Relaxed crystal structures

NiS (P42/mmc), relaxed in r2SCAN:
{"group": "P4_2/mmc", "cell": {"a": 3.291, "c": 5.767}, "sites": [["Ni", "2c", 0, 0.5, 0], ["S", "2e", 0, 0, 0.25]]}

Ni2SeS (P-4m2), relaxed in r2SCAN:
{"group": "P-4m2", "cell": {"a": 3.384, "c": 5.937}, "sites": [["Ni", "2g", 0, 0.5, 0.2372], ["S", "1a", 0, 0, 0], ["Se", "1d", 0, 0, 0.5]]}
